Relaxed structures from a DFT study of an adlayer of CH3 on Co/Si-terminated CoSi(100)

They can include metastable forms and reference structures, such as a clean host or a free molecule. Learned potentials proposed many of the starting structures, and made any amorphous part.

A slab (C12Co48H36Si48), relaxed in rev-vdW-DF2 with the first 48 atoms held:
144
Lattice="12.4992 0 0 -3.1248 9.3744 0 0 0 25" pbc="T T F"
Co 0 2.219 6
Co 6.25 2.219 6
Co 3.125 5.344 6
Co 9.374 5.344 6
Co 0 8.469 6
Co 6.25 8.469 6
Si 0.983 0 6.055
Si 7.232 0 6.055
Si 4.107 3.125 6.055
Si 10.357 3.125 6.055
Si 0.983 6.25 6.055
Si 7.232 6.25 6.055
Si 4.687 0.58 6.874
Si 10.937 0.58 6.874
Co 2.468 1.562 6.929
Co 8.718 1.562 6.929
Si 1.562 3.704 6.874
Si 7.812 3.704 6.874
Co -0.657 4.687 6.929
Co 5.593 4.687 6.929
Si -1.562 6.829 6.874
Si 4.687 6.829 6.874
Co 2.468 7.812 6.929
Co 8.718 7.812 6.929
Co 4.687 2.468 8.21
Co 10.937 2.468 8.21
Co 1.562 5.593 8.21
Co 7.812 5.593 8.21
Co -1.562 8.718 8.21
Co 4.687 8.718 8.21
Si 0.58 1.562 8.264
Si 6.829 1.562 8.264
Si 3.704 4.687 8.264
Si 9.954 4.687 8.264
Si 0.58 7.812 8.264
Si 6.829 7.812 8.264
Co 5.344 0 9.139
Co 11.594 0 9.139
Si 3.125 0.983 9.084
Si 9.374 0.983 9.084
Co 2.219 3.125 9.139
Co 8.469 3.125 9.139
Si 0 4.107 9.084
Si 6.25 4.107 9.084
Co -0.906 6.25 9.139
Co 5.344 6.25 9.139
Si 3.125 7.232 9.084
Si 9.374 7.232 9.084
Co 0.018 2.235 10.415
Co 6.268 2.235 10.415
Co 3.142 5.351 10.419
Co 9.391 5.351 10.419
Co 0.018 8.483 10.416
Co 6.268 8.483 10.416
Si 4.104 3.112 10.492
Si 10.354 3.112 10.492
Si 0.98 6.251 10.485
Si 7.23 6.251 10.485
Si -2.144 9.367 10.496
Si 4.105 9.367 10.495
Si 4.712 0.553 11.303
Si 10.962 0.553 11.303
Si 1.586 3.684 11.299
Si 7.835 3.684 11.299
Si -1.55 6.811 11.309
Si 4.7 6.811 11.309
Co 2.485 7.772 11.337
Co 8.735 7.772 11.337
Co 2.476 1.522 11.382
Co 8.726 1.522 11.382
Co -0.63 4.632 11.39
Co 5.619 4.632 11.39
Co 4.691 2.428 12.56
Co 10.941 2.428 12.56
Co 1.583 5.588 12.553
Co 7.832 5.588 12.553
Co -1.537 8.685 12.568
Co 4.713 8.685 12.567
Si 0.596 1.564 12.791
Si 6.845 1.564 12.79
Si 3.712 4.752 12.758
Si 9.961 4.752 12.758
Si 0.625 7.854 12.828
Si 6.874 7.854 12.828
Co 2.292 3.099 13.434
Co 8.542 3.099 13.433
Co -0.728 6.177 13.38
Co 5.522 6.177 13.38
Co 2.31 9.28 13.442
Co 8.559 9.28 13.442
Si 0.129 3.919 13.643
Si 6.379 3.919 13.643
Si 3.27 0.849 13.669
Si 9.519 0.849 13.669
Si 3.312 7.188 13.803
Si 9.561 7.188 13.803
C 0.106 6.818 15.067
C 6.355 6.817 15.068
H 0.579 7.796 15.183
H 6.827 7.796 15.185
C 2.304 3.63 15.344
C 8.554 3.63 15.344
H 0.865 6.077 15.312
H 7.115 6.077 15.312
C 5.452 0.294 15.397
C 11.702 0.294 15.397
C 2.56 0.735 15.446
C 8.81 0.735 15.446
C -0.605 3.992 15.412
C 5.645 3.991 15.412
H 4.687 4.516 15.414
H 10.937 4.518 15.413
H 1.57 1.185 15.475
H 7.82 1.185 15.474
H 5.201 1.335 15.619
H 11.451 1.335 15.619
H 2.183 4.696 15.553
H 8.433 4.695 15.553
H 3.299 3.309 15.665
H 9.549 3.31 15.665
C 3.265 6.909 15.716
C 9.515 6.91 15.717
H -0.656 9.059 15.746
H 5.594 9.059 15.746
H 0.215 0.106 15.752
H 6.465 0.106 15.752
H -0.786 2.967 15.761
H 5.466 2.966 15.762
H -0.725 6.755 15.774
H 5.524 6.752 15.774
H 1.562 3.076 15.925
H 7.813 3.076 15.926
H 3.666 5.933 16.006
H 9.915 5.933 16.006
H 1.65 9.038 15.985
H 7.9 9.038 15.985
H 0.055 4.491 16.126
H 6.304 4.491 16.126
H 3.191 1.258 16.173
H 9.441 1.258 16.172
H 2.277 7.028 16.166
H 8.527 7.028 16.166
H -2.344 7.684 16.157
H 3.906 7.684 16.157

A slab (C12Co48H36Si48), relaxed in rev-vdW-DF2 with the first 48 atoms held:
144
Lattice="12.4992 0 0 -3.1248 9.3744 0 0 0 25" pbc="T T F"
Co 0 2.219 6
Co 6.25 2.219 6
Co 3.125 5.344 6
Co 9.374 5.344 6
Co 0 8.469 6
Co 6.25 8.469 6
Si 0.983 0 6.055
Si 7.232 0 6.055
Si 4.107 3.125 6.055
Si 10.357 3.125 6.055
Si 0.983 6.25 6.055
Si 7.232 6.25 6.055
Si 4.687 0.58 6.874
Si 10.937 0.58 6.874
Co 2.468 1.562 6.929
Co 8.718 1.562 6.929
Si 1.562 3.704 6.874
Si 7.812 3.704 6.874
Co -0.657 4.687 6.929
Co 5.593 4.687 6.929
Si -1.562 6.829 6.874
Si 4.687 6.829 6.874
Co 2.468 7.812 6.929
Co 8.718 7.812 6.929
Co 4.687 2.468 8.21
Co 10.937 2.468 8.21
Co 1.562 5.593 8.21
Co 7.812 5.593 8.21
Co -1.562 8.718 8.21
Co 4.687 8.718 8.21
Si 0.58 1.562 8.264
Si 6.829 1.562 8.264
Si 3.704 4.687 8.264
Si 9.954 4.687 8.264
Si 0.58 7.812 8.264
Si 6.829 7.812 8.264
Co 5.344 0 9.139
Co 11.594 0 9.139
Si 3.125 0.983 9.084
Si 9.374 0.983 9.084
Co 2.219 3.125 9.139
Co 8.469 3.125 9.139
Si 0 4.107 9.084
Si 6.25 4.107 9.084
Co -0.906 6.25 9.139
Co 5.344 6.25 9.139
Si 3.125 7.232 9.084
Si 9.374 7.232 9.084
Co 0.018 2.233 10.416
Co 6.267 2.233 10.416
Co 3.143 5.359 10.415
Co 9.392 5.359 10.415
Co 0.016 8.476 10.419
Co 6.266 8.476 10.419
Si 0.98 0.002 10.485
Si 7.229 0.002 10.485
Si 4.105 3.117 10.496
Si 10.355 3.117 10.496
Si 0.979 6.237 10.492
Si 7.228 6.237 10.492
Si 4.699 0.561 11.309
Si 10.949 0.561 11.309
Co 2.485 1.522 11.337
Co 8.735 1.522 11.337
Si 1.587 3.677 11.303
Si 7.836 3.677 11.303
Si -1.54 6.808 11.299
Si 4.71 6.808 11.299
Co -0.65 4.647 11.382
Co 5.6 4.647 11.383
Co 2.493 7.757 11.391
Co 8.743 7.757 11.39
Co 4.712 2.434 12.569
Co 10.961 2.434 12.569
Co 1.565 5.552 12.56
Co 7.814 5.552 12.56
Co -1.544 8.713 12.553
Co 4.706 8.713 12.553
Si 0.623 1.604 12.829
Si 6.873 1.603 12.829
Si 3.719 4.688 12.791
Si 9.969 4.688 12.791
Si 0.584 7.876 12.757
Si 6.834 7.876 12.757
Co 2.31 3.029 13.441
Co 8.559 3.029 13.441
Co -0.836 6.224 13.434
Co 5.413 6.223 13.435
Co 2.395 9.302 13.382
Co 8.644 9.302 13.381
Si 3.252 7.043 13.64
Si 9.501 7.043 13.64
Si 0.145 3.973 13.67
Si 6.394 3.973 13.67
Si 3.309 0.936 13.805
Si 9.558 0.936 13.804
C 0.098 0.57 15.07
C 6.348 0.569 15.071
H 0.58 1.545 15.182
H 6.829 1.543 15.184
C -0.837 6.759 15.344
C 5.414 6.758 15.345
H -2.274 9.199 15.318
H 3.975 9.197 15.319
C 2.334 3.416 15.397
C 8.583 3.417 15.397
C -0.559 3.864 15.449
C 5.69 3.863 15.449
C 2.504 7.117 15.404
C 8.753 7.119 15.404
H 1.552 7.651 15.399
H 7.8 7.651 15.398
H 4.698 4.308 15.479
H 10.948 4.309 15.479
H 2.09 4.458 15.62
H 8.338 4.459 15.619
H -0.964 7.823 15.553
H 5.287 7.822 15.554
C 3.257 0.654 15.717
C 9.506 0.655 15.717
H 2.31 6.093 15.746
H 8.561 6.094 15.747
H 0.16 6.445 15.668
H 6.41 6.443 15.668
H 5.515 0.515 15.777
H 11.765 0.518 15.775
H -0.643 2.814 15.755
H 5.606 2.813 15.754
H 3.346 3.222 15.75
H 9.595 3.224 15.75
H -1.576 6.201 15.925
H 4.674 6.2 15.925
H 1.654 2.79 15.987
H 7.904 2.791 15.986
H 0.531 9.052 16.007
H 6.781 9.053 16.007
H 3.16 7.607 16.128
H 9.41 7.611 16.127
H 2.267 0.773 16.164
H 8.517 0.773 16.163
H 3.896 1.429 16.162
H 10.145 1.43 16.16
H 0.073 4.394 16.171
H 6.321 4.392 16.171

A slab (C13Co48H39Si48), relaxed in rev-vdW-DF2 with the first 48 atoms held:
148
Lattice="12.4992 0 0 -3.1248 9.3744 0 0 0 25" pbc="T T F"
Co 0 2.219 6
Co 6.25 2.219 6
Co 3.125 5.344 6
Co 9.374 5.344 6
Co 0 8.469 6
Co 6.25 8.469 6
Si 0.983 0 6.055
Si 7.232 0 6.055
Si 4.107 3.125 6.055
Si 10.357 3.125 6.055
Si 0.983 6.25 6.055
Si 7.232 6.25 6.055
Si 4.687 0.58 6.874
Si 10.937 0.58 6.874
Co 2.468 1.562 6.929
Co 8.718 1.562 6.929
Si 1.562 3.704 6.874
Si 7.812 3.704 6.874
Co -0.657 4.687 6.929
Co 5.593 4.687 6.929
Si -1.562 6.829 6.874
Si 4.687 6.829 6.874
Co 2.468 7.812 6.929
Co 8.718 7.812 6.929
Co 4.687 2.468 8.21
Co 10.937 2.468 8.21
Co 1.562 5.593 8.21
Co 7.812 5.593 8.21
Co -1.562 8.718 8.21
Co 4.687 8.718 8.21
Si 0.58 1.562 8.264
Si 6.829 1.562 8.264
Si 3.704 4.687 8.264
Si 9.954 4.687 8.264
Si 0.58 7.812 8.264
Si 6.829 7.812 8.264
Co 5.344 0 9.139
Co 11.594 0 9.139
Si 3.125 0.983 9.084
Si 9.374 0.983 9.084
Co 2.219 3.125 9.139
Co 8.469 3.125 9.139
Si 0 4.107 9.084
Si 6.25 4.107 9.084
Co -0.906 6.25 9.139
Co 5.344 6.25 9.139
Si 3.125 7.232 9.084
Si 9.374 7.232 9.084
Co 0.026 2.248 10.405
Co 6.238 2.211 10.403
Si 10.375 3.11 10.444
Co 9.397 5.339 10.447
Co 3.132 5.374 10.426
Co 0.011 8.483 10.424
Co 6.247 8.454 10.424
Si 0.983 -0.001 10.493
Si 4.087 3.113 10.489
Si 7.238 6.24 10.472
Si 0.972 6.271 10.501
Si 4.103 9.337 10.524
Si 10.963 0.544 11.28
Si 4.679 0.564 11.304
Co 8.724 1.487 11.334
Si 7.817 3.601 11.285
Si 1.572 3.706 11.306
Si 4.727 6.805 11.335
Co 8.741 7.791 11.283
Co 2.468 1.545 11.355
Co 5.586 4.619 11.354
Co -0.633 4.678 11.396
Si -1.593 6.826 11.383
Co 2.517 7.794 11.373
Co 10.959 2.447 12.519
Co 7.772 5.428 12.494
Co 4.667 2.44 12.573
Co 1.571 5.603 12.579
Co -1.49 8.759 12.606
Si 6.793 1.563 12.722
Si 9.951 4.533 12.668
Co 4.711 8.644 12.728
Si 0.605 1.635 12.775
Si 3.719 4.726 12.759
Si 6.993 7.776 12.759
Si 0.621 7.851 12.821
Co 2.274 3.112 13.445
Co 5.588 6.13 13.392
Si 9.559 0.924 13.523
Co 8.464 2.952 13.484
Co -0.756 6.254 13.529
Co 2.225 9.296 13.461
Co 8.534 9.37 13.464
Si 3.236 0.892 13.718
Si 6.321 3.874 13.692
Si 0.091 3.998 13.719
Si 3.157 7.101 13.711
H 8.994 6.476 13.981
C 9.744 5.66 14.191
Si -2.48 8.072 14.462
H 4.588 8.69 14.473
C 8.519 0.042 14.817
H -1.734 5.954 14.76
H 9.346 5.107 15.049
C 6.646 6.607 15.039
H 7.213 7.54 15.122
H 7.342 5.808 15.309
C 0.189 6.633 15.286
H 0.588 7.649 15.337
C 5.37 0.271 15.429
C 11.364 0.513 15.423
H 7.942 0.774 15.376
C 2.338 3.613 15.364
H 1.031 5.951 15.359
C 2.574 0.73 15.518
H 1.521 1.023 15.549
H 10.708 1.384 15.548
C 8.452 3.011 15.502
C -0.57 3.715 15.498
H 10.84 3.799 15.523
C 5.662 3.908 15.491
H 6.005 8.814 15.485
H 4.763 4.522 15.552
H 2.18 4.665 15.605
C 3.36 6.877 15.629
H 5.077 1.291 15.682
H 3.351 3.334 15.659
H 6.395 0.13 15.777
H -0.311 2.71 15.835
H 5.399 2.893 15.807
H 5.82 6.628 15.763
H -0.195 0.814 15.904
H 7.606 2.451 15.923
H 9.37 2.563 15.907
H 8.369 4.017 15.944
H 3.711 5.874 15.885
H -0.445 9.068 15.858
H 1.633 3.022 15.952
H 4.092 7.6 16.006
H 1.617 8.974 16.024
H 7.811 9.094 16.046
H 3.113 1.365 16.231
H 6.389 4.309 16.201
H -0.138 4.423 16.211
H -0.434 6.466 16.17
H 2.425 7.06 16.166
C 9.867 7.666 16.337
H 8.811 7.44 16.539
H -2.05 6.801 16.664
H -2.349 8.523 16.96

A slab (C13Co48H39Si48), relaxed in rev-vdW-DF2 with the first 48 atoms held:
148
Lattice="12.4992 0 0 -3.1248 9.3744 0 0 0 25" pbc="T T F"
Co 0 2.219 6
Co 6.25 2.219 6
Co 3.125 5.344 6
Co 9.374 5.344 6
Co 0 8.469 6
Co 6.25 8.469 6
Si 0.983 0 6.055
Si 7.232 0 6.055
Si 4.107 3.125 6.055
Si 10.357 3.125 6.055
Si 0.983 6.25 6.055
Si 7.232 6.25 6.055
Si 4.687 0.58 6.874
Si 10.937 0.58 6.874
Co 2.468 1.562 6.929
Co 8.718 1.562 6.929
Si 1.562 3.704 6.874
Si 7.812 3.704 6.874
Co -0.657 4.687 6.929
Co 5.593 4.687 6.929
Si -1.562 6.829 6.874
Si 4.687 6.829 6.874
Co 2.468 7.812 6.929
Co 8.718 7.812 6.929
Co 4.687 2.468 8.21
Co 10.937 2.468 8.21
Co 1.562 5.593 8.21
Co 7.812 5.593 8.21
Co -1.562 8.718 8.21
Co 4.687 8.718 8.21
Si 0.58 1.562 8.264
Si 6.829 1.562 8.264
Si 3.704 4.687 8.264
Si 9.954 4.687 8.264
Si 0.58 7.812 8.264
Si 6.829 7.812 8.264
Co 5.344 0 9.139
Co 11.594 0 9.139
Si 3.125 0.983 9.084
Si 9.374 0.983 9.084
Co 2.219 3.125 9.139
Co 8.469 3.125 9.139
Si 0 4.107 9.084
Si 6.25 4.107 9.084
Co -0.906 6.25 9.139
Co 5.344 6.25 9.139
Si 3.125 7.232 9.084
Si 9.374 7.232 9.084
Co 6.248 2.204 10.394
Co 0.027 2.251 10.404
Si 10.374 3.123 10.444
Co 3.125 5.375 10.434
Co 9.395 5.352 10.401
Co 0.009 8.482 10.442
Co 6.252 8.457 10.426
Si 4.093 3.118 10.468
Si 7.235 6.247 10.471
Si 0.967 6.278 10.512
Si 4.107 9.332 10.531
Si -2.14 9.361 10.506
Si 10.959 0.533 11.29
Si 4.695 0.561 11.291
Co 8.731 1.488 11.339
Si 7.808 3.615 11.258
Si 1.577 3.707 11.314
Co 5.58 4.625 11.343
Si 4.74 6.806 11.343
Co 8.745 7.784 11.291
Co 2.467 1.553 11.376
Co -0.619 4.688 11.393
Si -1.62 6.82 11.447
Co 2.513 7.786 11.392
Co 4.69 2.457 12.534
Co 10.965 2.45 12.498
Co 7.805 5.441 12.475
Si 9.947 4.568 12.607
Co 1.561 5.596 12.604
Co -1.507 8.765 12.641
Si 0.585 1.629 12.74
Si 6.811 1.563 12.722
Si 3.721 4.731 12.745
Co 4.716 8.641 12.728
Si 7.026 7.754 12.804
Si 0.591 7.807 12.866
Co 8.524 3 13.423
Co 5.606 6.135 13.413
Co 2.227 9.292 13.444
Co 2.254 3.137 13.482
Co 8.535 9.367 13.468
Si 3.271 0.88 13.581
Si 9.587 0.944 13.559
Si 6.392 3.894 13.631
Co -0.818 6.208 13.596
Si 3.181 7.093 13.734
Si 0.048 3.971 13.753
H 8.814 5.795 14.448
H 4.596 8.719 14.477
H 10.517 5.368 14.627
Si -2.491 8.014 14.609
C 8.496 0.097 14.83
C 9.742 6.166 14.904
C 6.568 6.689 15.114
H 7.24 7.552 15.172
H 7.89 0.843 15.34
C 2.308 3.932 15.286
C 0.066 6.717 15.33
C 5.361 0.301 15.404
C 11.269 0.612 15.352
C 2.63 1.118 15.369
H 1.579 1.403 15.432
C 8.499 3.123 15.429
C 5.651 3.951 15.399
H 2.048 4.976 15.418
H 7.159 5.833 15.445
H 0.974 6.141 15.449
H 10.565 1.441 15.518
H 4.891 4.734 15.468
H 0.319 7.772 15.475
H 5.965 8.899 15.539
H 5.169 1.349 15.636
H 5.17 2.991 15.619
C -0.549 3.705 15.561
H 10.859 3.691 15.601
H 3.354 3.801 15.558
H -0.269 1.011 15.676
C 3.329 6.942 15.667
H 2.725 0.112 15.794
H 6.359 0.071 15.777
H 8.461 4.161 15.784
H 5.732 6.841 15.807
H 7.646 2.593 15.873
H 9.401 2.666 15.857
H 3.235 1.793 15.977
H -0.186 2.759 15.969
H 1.694 3.338 15.963
H 3.708 5.966 15.981
H 9.726 6.001 15.994
H 4.026 7.704 16.028
H 1.535 9.073 15.992
H 7.846 9.195 16.05
H -0.63 6.409 16.114
H 6.398 4.16 16.169
H -0.186 4.502 16.217
H 2.377 7.124 16.173
C -2.318 8.365 16.521
H 0.852 0.023 16.869
H -1.465 7.831 16.954
H 9.274 7.914 16.958

A slab (C13Co48H39Si48), relaxed in rev-vdW-DF2 with the first 48 atoms held:
148
Lattice="12.4992 0 0 -3.1248 9.3744 0 0 0 25" pbc="T T F"
Co 0 2.219 6
Co 6.25 2.219 6
Co 3.125 5.344 6
Co 9.374 5.344 6
Co 0 8.469 6
Co 6.25 8.469 6
Si 0.983 0 6.055
Si 7.232 0 6.055
Si 4.107 3.125 6.055
Si 10.357 3.125 6.055
Si 0.983 6.25 6.055
Si 7.232 6.25 6.055
Si 4.687 0.58 6.874
Si 10.937 0.58 6.874
Co 2.468 1.562 6.929
Co 8.718 1.562 6.929
Si 1.562 3.704 6.874
Si 7.812 3.704 6.874
Co -0.657 4.687 6.929
Co 5.593 4.687 6.929
Si -1.562 6.829 6.874
Si 4.687 6.829 6.874
Co 2.468 7.812 6.929
Co 8.718 7.812 6.929
Co 4.687 2.468 8.21
Co 10.937 2.468 8.21
Co 1.562 5.593 8.21
Co 7.812 5.593 8.21
Co -1.562 8.718 8.21
Co 4.687 8.718 8.21
Si 0.58 1.562 8.264
Si 6.829 1.562 8.264
Si 3.704 4.687 8.264
Si 9.954 4.687 8.264
Si 0.58 7.812 8.264
Si 6.829 7.812 8.264
Co 5.344 0 9.139
Co 11.594 0 9.139
Si 3.125 0.983 9.084
Si 9.374 0.983 9.084
Co 2.219 3.125 9.139
Co 8.469 3.125 9.139
Si 0 4.107 9.084
Si 6.25 4.107 9.084
Co -0.906 6.25 9.139
Co 5.344 6.25 9.139
Si 3.125 7.232 9.084
Si 9.374 7.232 9.084
Co 0.012 2.228 10.4
Co 6.244 2.221 10.42
Co 9.374 5.339 10.427
Co 3.145 5.36 10.428
Co 0.019 8.486 10.414
Co 6.244 8.47 10.436
Si 4.093 3.12 10.486
Si 10.358 3.126 10.462
Si 7.23 6.228 10.53
Si 0.985 6.26 10.488
Si -2.146 9.369 10.476
Si 4.097 9.358 10.539
Si 10.947 0.532 11.3
Si 4.684 0.561 11.298
Si 7.829 3.642 11.293
Si 1.572 3.686 11.306
Co -0.603 4.654 11.316
Si -1.584 6.81 11.321
Si 4.714 6.811 11.313
Co 8.746 7.771 11.295
Co 2.463 1.533 11.367
Co 8.691 1.537 11.412
Co 5.616 4.632 11.358
Co 2.507 7.787 11.375
Co 10.959 2.449 12.508
Co 4.638 2.44 12.571
Co 1.564 5.579 12.562
Co -1.511 8.721 12.552
Si 0.568 1.58 12.748
Si 10.075 4.671 12.722
Co 7.788 5.383 12.664
Co 4.665 8.628 12.715
Si 6.785 1.618 12.775
Si 3.712 4.697 12.804
Si 6.956 7.742 12.752
Si 0.605 7.813 12.792
Co 2.248 3.086 13.443
Co 5.459 6.121 13.38
Co -0.81 6.17 13.413
Si 9.521 0.986 13.544
Co 2.193 9.295 13.451
Co 8.519 9.269 13.452
Co 8.521 3.156 13.62
Si 3.201 0.842 13.668
Si 0.04 3.984 13.728
Si 3.149 7.018 13.719
Si 6.14 3.898 13.756
H 8.223 5.94 14.188
Si 9.938 7.525 14.165
H 4.727 8.473 14.423
C 8.485 4.868 14.614
C 8.404 0.053 14.729
H 9.502 5.036 14.985
H 7.647 0.697 15.155
C 6.069 6.648 15.234
H 6.938 7.317 15.21
C 2.33 3.689 15.315
C -0.237 6.465 15.32
C 5.173 0.216 15.409
C 11.377 0.32 15.401
C 2.4 0.762 15.418
H 1.36 1.085 15.356
H 0.726 5.967 15.404
C -0.541 3.568 15.502
H 2.075 4.723 15.542
H 7.817 4.85 15.475
H 5.906 9.008 15.517
H 10.912 1.288 15.587
C 8.711 2.632 15.649
H 3.364 3.499 15.602
C 5.706 3.67 15.615
H 10.87 3.66 15.563
C 3.074 6.87 15.64
H -0.077 7.518 15.583
H 4.766 1.171 15.736
H -0.268 2.537 15.738
H 6.2 0.157 15.785
H 5.407 2.632 15.778
H 6.364 5.77 15.802
H 5.296 7.144 15.813
H -0.707 9.094 15.758
H 12.362 0.37 15.876
H 9.365 1.809 15.938
H 1.68 3.042 15.905
H 4.878 4.329 15.884
H 3.575 5.948 15.949
H 1.461 8.809 15.904
H 7.672 8.945 15.948
H 7.696 2.365 15.958
H 2.054 6.876 16.029
C 9.565 7.23 16.045
H -0.897 6.018 16.06
H 3.587 7.715 16.11
H 2.912 1.373 16.168
H 9.032 3.486 16.259
H 6.525 3.881 16.311
H -0.087 4.214 16.258
H 8.5 7.313 16.275
H 9.911 6.261 16.41
H -2.407 8.01 16.614

A slab (C13Co48H39Si48), relaxed in rev-vdW-DF2 with the first 48 atoms held:
148
Lattice="12.4992 0 0 -3.1248 9.3744 0 0 0 25" pbc="T T F"
Co 0 2.219 6
Co 6.25 2.219 6
Co 3.125 5.344 6
Co 9.374 5.344 6
Co 0 8.469 6
Co 6.25 8.469 6
Si 0.983 0 6.055
Si 7.232 0 6.055
Si 4.107 3.125 6.055
Si 10.357 3.125 6.055
Si 0.983 6.25 6.055
Si 7.232 6.25 6.055
Si 4.687 0.58 6.874
Si 10.937 0.58 6.874
Co 2.468 1.562 6.929
Co 8.718 1.562 6.929
Si 1.562 3.704 6.874
Si 7.812 3.704 6.874
Co -0.657 4.687 6.929
Co 5.593 4.687 6.929
Si -1.562 6.829 6.874
Si 4.687 6.829 6.874
Co 2.468 7.812 6.929
Co 8.718 7.812 6.929
Co 4.687 2.468 8.21
Co 10.937 2.468 8.21
Co 1.562 5.593 8.21
Co 7.812 5.593 8.21
Co -1.562 8.718 8.21
Co 4.687 8.718 8.21
Si 0.58 1.562 8.264
Si 6.829 1.562 8.264
Si 3.704 4.687 8.264
Si 9.954 4.687 8.264
Si 0.58 7.812 8.264
Si 6.829 7.812 8.264
Co 5.344 0 9.139
Co 11.594 0 9.139
Si 3.125 0.983 9.084
Si 9.374 0.983 9.084
Co 2.219 3.125 9.139
Co 8.469 3.125 9.139
Si 0 4.107 9.084
Si 6.25 4.107 9.084
Co -0.906 6.25 9.139
Co 5.344 6.25 9.139
Si 3.125 7.232 9.084
Si 9.374 7.232 9.084
Co 0.008 2.211 10.435
Co 6.273 2.231 10.411
Co 3.119 5.369 10.43
Co 9.386 5.353 10.392
Co 0.037 8.457 10.41
Co 6.258 8.487 10.427
Si 0.993 0.004 10.473
Si 7.232 0.005 10.497
Si 4.1 3.14 10.465
Si 10.36 3.098 10.499
Si 0.985 6.207 10.525
Si 7.226 6.257 10.458
Si 4.715 0.547 11.334
Si 10.982 0.535 11.335
Co 2.498 1.542 11.307
Si 7.821 3.695 11.27
Co -0.662 4.658 11.31
Si -1.529 6.785 11.274
Si 4.688 6.819 11.317
Co 8.723 1.535 11.379
Si 1.503 3.667 11.392
Co 5.58 4.683 11.371
Co 2.494 7.784 11.43
Co 8.75 7.771 11.374
Co 4.728 2.466 12.509
Co 7.822 5.59 12.502
Co -1.504 8.678 12.517
Co 10.903 2.355 12.61
Co 4.69 8.717 12.602
Si 9.966 4.667 12.691
Co 1.554 5.517 12.689
Si 0.585 7.712 12.689
Si 6.825 7.855 12.699
Si 0.668 1.563 12.829
Si 3.701 4.702 12.759
Si 6.836 1.561 12.856
Co 8.473 3.084 13.411
Si 3.196 0.956 13.512
Co 2.358 3.011 13.507
Si 6.374 4.011 13.527
Co -0.844 6.143 13.492
Co 5.369 6.272 13.503
Si 9.564 7.037 13.52
Co 8.686 9.255 13.504
Co 2.281 9.352 13.565
Si 9.456 0.888 13.748
Si 3.183 7.101 13.713
H 11.338 2.583 14.299
Si 0.805 4.288 14.634
C -0.855 3.438 14.959
H 10.829 4.154 14.997
H 7.117 1.547 15.102
C 8.585 7.267 15.145
H 7.908 8.144 15.091
H 1.395 8.691 15.066
C 0.492 9.361 15.107
C 0.17 0.596 15.201
C 6.255 0.878 15.167
H 0.679 1.561 15.229
H 7.928 6.394 15.217
C 5.337 7.239 15.243
H -0.319 8.65 15.232
C 5.733 4.367 15.315
H 4.901 8.235 15.313
H 3.986 2.487 15.424
C 2.97 2.882 15.443
C 8.521 3.597 15.351
H 4.704 4.718 15.401
C -1.076 6.602 15.422
H 8.488 4.679 15.519
C 2.616 6.879 15.525
H 6.385 7.314 15.517
H -2.213 9.223 15.496
H 5.453 1.449 15.642
H 1.53 6.817 15.577
C 9.479 0.773 15.687
H 9.469 3.236 15.743
H -1.536 7.559 15.672
H 6.54 0.044 15.821
H 5.75 3.365 15.767
H 11.857 0.611 15.936
H -0.801 2.955 15.948
H 3.044 3.863 15.919
H 6.402 5.005 15.896
H -1.686 5.832 15.92
H 3.023 5.924 15.875
H -0.086 6.615 15.883
H 3.75 0.605 16.001
H 10.149 1.563 16.037
H 7.733 3.14 15.962
H 4.854 6.59 15.975
H 6.744 9.192 16.048
H 2.363 2.239 16.093
H 9.175 7.39 16.057
H 8.506 0.935 16.159
H 2.959 7.661 16.213
C 0.944 4.534 16.575
H -0.005 4.937 16.949
H 1.015 3.51 16.969
H 1.755 5.111 17.026
